Relaxed crystal structures

Pb3S (I4/mmm), relaxed in r2SCAN+rVV10:
{"group": "I4/mmm", "cell": {"a": 4.254, "c": 13.166}, "sites": [["Pb", "2a", 0, 0, 0], ["Pb", "4e", 0, 0, 0.2856], ["S", "2b", 0, 0, 0.5]]}

Pb3S (P4/nmm), relaxed in r2SCAN+rVV10:
{"group": "P4/nmm", "origin": 2, "cell": {"a": 4.194, "c": 129.483}, "sites": [["Pb", "2c", 0.25, 0.25, 0.0115], ["S", "2c", 0.25, 0.25, 0.9885], ["S", "2c", 0.25, 0.25, 0.0344], ["Pb", "2c", 0.25, 0.25, 0.9656], ["Pb", "2c", 0.25, 0.25, 0.0574], ["S", "2c", 0.25, 0.25, 0.9425], ["S", "2c", 0.25, 0.25, 0.0802], ["Pb", "2c", 0.25, 0.25, 0.9197], ["Pb", "2c", 0.25, 0.25, 0.1033], ["S", "2c", 0.25, 0.25, 0.8965], ["S", "2c", 0.25, 0.25, 0.126], ["Pb", "2c", 0.25, 0.25, 0.8739], ["Pb", "2c", 0.25, 0.25, 0.1493], ["S", "2c", 0.25, 0.25, 0.8503], ["S", "2c", 0.25, 0.25, 0.1716], ["Pb", "2c", 0.25, 0.25, 0.828], ["Pb", "2c", 0.25, 0.25, 0.1953], ["S", "2c", 0.25, 0.25, 0.8035], ["S", "2c", 0.25, 0.25, 0.2169], ["Pb", "2c", 0.25, 0.25, 0.7816], ["Pb", "2c", 0.25, 0.25, 0.24], ["Pb", "2c", 0.25, 0.25, 0.7487], ["Pb", "2c", 0.25, 0.25, 0.266], ["Pb", "2c", 0.25, 0.25, 0.7217], ["Pb", "2c", 0.25, 0.25, 0.2926], ["Pb", "2c", 0.25, 0.25, 0.6946], ["Pb", "2c", 0.25, 0.25, 0.3194], ["Pb", "2c", 0.25, 0.25, 0.6678], ["Pb", "2c", 0.25, 0.25, 0.346], ["Pb", "2c", 0.25, 0.25, 0.6409], ["Pb", "2c", 0.25, 0.25, 0.3728], ["Pb", "2c", 0.25, 0.25, 0.6141], ["Pb", "2c", 0.25, 0.25, 0.3996], ["Pb", "2c", 0.25, 0.25, 0.5872], ["Pb", "2c", 0.25, 0.25, 0.4262], ["Pb", "2c", 0.25, 0.25, 0.5603], ["Pb", "2c", 0.25, 0.25, 0.4531], ["Pb", "2c", 0.25, 0.25, 0.5335], ["Pb", "2c", 0.25, 0.25, 0.4799], ["Pb", "2c", 0.25, 0.25, 0.5067]]}

Pb3S (C2/m), relaxed in r2SCAN+rVV10:
{"group": "C2/m", "cell": {"a": 5.928, "b": 17.699, "c": 32.671, "beta": 92.78}, "sites": [["Pb", "2a", 0, 0, 0], ["Pb", "4g", 0, 0.332, 0], ["S", "2b", 0, 0.5, 0], ["S", "4g", 0, 0.1665, 0], ["S", "4i", 0.0262, 0, 0.0925], ["S", "8j", 0.0255, 0.3337, 0.0929], ["Pb", "4i", 0.5263, 0, 0.0908], ["Pb", "8j", 0.0264, 0.1668, 0.0922], ["Pb", "4i", 0.0537, 0, 0.1806], ["Pb", "8j", 0.0563, 0.3312, 0.1814], ["S", "4i", 0.5482, 0, 0.1801], ["S", "8j", 0.0473, 0.1663, 0.1796], ["Pb", "4i", 0.5732, 0, 0.2697], ["Pb", "8j", 0.5772, 0.199, 0.2848], ["Pb", "8j", 0.577, 0.3989, 0.2784], ["Pb", "4i", -0.0556, 0, 0.364], ["Pb", "8j", -0.0584, 0.1977, 0.3681], ["Pb", "8j", -0.059, 0.4013, 0.3661], ["Pb", "4i", 0.3092, 0, 0.4546], ["Pb", "8j", 0.3167, 0.1989, 0.4558], ["Pb", "8j", 0.3115, 0.4012, 0.4549]]}

Pb3S (P3), relaxed in r2SCAN+rVV10:
{"group": "P3", "cell": {"a": 7.081, "c": 47.695}, "sites": [["Pb", "3d", 0.3626, 0.0286, 0], ["S", "3d", 0.6663, -0.0037, 0.0338], ["Pb", "1a", 0, 0, 0.0754], ["Pb", "1b", "1/3", "2/3", 0.0754], ["Pb", "1c", "2/3", "1/3", 0.0751], ["S", "3d", 0.3323, -0.0006, 0.1088], ["Pb", "3d", 0.6665, 0.0001, 0.1503], ["S", "1a", 0, 0, 0.1836], ["S", "1b", "1/3", "2/3", 0.1839], ["S", "1c", "2/3", "1/3", 0.1838], ["Pb", "3d", 0.3331, 0.0001, 0.2252], ["S", "3d", 0.6648, -0.0005, 0.2587], ["Pb", "1a", 0, 0, 0.2999], ["Pb", "1b", "1/3", "2/3", 0.3003], ["Pb", "1c", "2/3", "1/3", 0.3001], ["S", "3d", 0.3301, 0.0012, 0.3336], ["Pb", "3d", 0.6605, 0.001, 0.3752], ["S", "1a", 0, 0, 0.4041], ["S", "1b", "1/3", "2/3", 0.411], ["S", "1c", "2/3", "1/3", 0.4099], ["Pb", "1a", 0, 0, 0.461], ["Pb", "3d", 0.4928, -0.0041, 0.4588], ["Pb", "1b", "1/3", "2/3", 0.5191], ["Pb", "3d", 0.8304, 0.6607, 0.5216], ["Pb", "1c", "2/3", "1/3", 0.5787], ["Pb", "3d", 0.1684, 0.3309, 0.5798], ["Pb", "1a", 0, 0, 0.6395], ["Pb", "3d", 0.4992, 0.0003, 0.6397], ["Pb", "1b", "1/3", "2/3", 0.6995], ["Pb", "3d", 0.8304, 0.6642, 0.6996], ["Pb", "1c", "2/3", "1/3", 0.7607], ["Pb", "3d", 0.1676, 0.3306, 0.7599], ["Pb", "1a", 0, 0, 0.8209], ["Pb", "3d", 0.498, -0.0025, 0.8192], ["Pb", "1b", "1/3", "2/3", 0.8803], ["Pb", "3d", 0.8325, 0.6616, 0.8787], ["Pb", "1c", "2/3", "1/3", 0.9412], ["Pb", "3d", 0.197, 0.3319, 0.9366]]}

Pb3S (P63/mcm), relaxed in r2SCAN+rVV10:
{"group": "P6_3/mcm", "cell": {"a": 6.26, "c": 6.722}, "sites": [["Pb", "6g", 0.3769, 0, 0.25], ["S", "2b", 0, 0, 0]]}

Pb3S (Pbcm), relaxed in r2SCAN+rVV10:
{"group": "Pbcm", "cell": {"a": 65.182, "b": 5.94, "c": 5.892}, "sites": [["Pb", "4d", 0.0226, 0, 0.25], ["S", "4d", 0.022, 0.5001, 0.25], ["Pb", "4d", 0.0687, 0.5001, 0.25], ["S", "4d", 0.0696, 0, 0.25], ["Pb", "4d", 0.1139, 0.0002, 0.25], ["S", "4d", 0.1129, 0.4999, 0.25], ["Pb", "4d", 0.1601, 0.5008, 0.25], ["S", "4d", 0.1623, -0.0002, 0.25], ["Pb", "4d", 0.2061, 0.0049, 0.25], ["S", "4d", 0.2031, 0.499, 0.25], ["Pb", "4d", 0.2487, 0.5737, 0.25], ["Pb", "4d", 0.2716, 0.076, 0.25], ["Pb", "4d", 0.3007, 0.5753, 0.25], ["Pb", "4d", 0.3254, 0.0769, 0.25], ["Pb", "4d", 0.3534, 0.5793, 0.25], ["Pb", "4d", 0.3795, 0.0797, 0.25], ["Pb", "4d", 0.4067, 0.5777, 0.25], ["Pb", "4d", 0.433, 0.0777, 0.25], ["Pb", "4d", 0.46, 0.5787, 0.25], ["Pb", "4d", 0.4866, 0.0796, 0.25]]}

Pb3S (P4/nmm), no spin, relaxed in r2SCAN+rVV10:
{"group": "P4/nmm", "origin": 2, "cell": {"a": 4.189, "c": 39.32}, "sites": [["Pb", "2c", 0.25, 0.25, 0.0374], ["S", "2c", 0.25, 0.25, 0.9655], ["S", "2c", 0.25, 0.25, 0.1193], ["Pb", "2c", 0.25, 0.25, 0.8855], ["Pb", "2c", 0.25, 0.25, 0.1909], ["S", "2c", 0.25, 0.25, 0.8147], ["Pb", "2c", 0.25, 0.25, 0.738], ["Pb", "2c", 0.25, 0.25, 0.299], ["Pb", "2c", 0.25, 0.25, 0.6525], ["Pb", "2c", 0.25, 0.25, 0.3878], ["Pb", "2c", 0.25, 0.25, 0.5648], ["Pb", "2c", 0.25, 0.25, 0.4762]]}
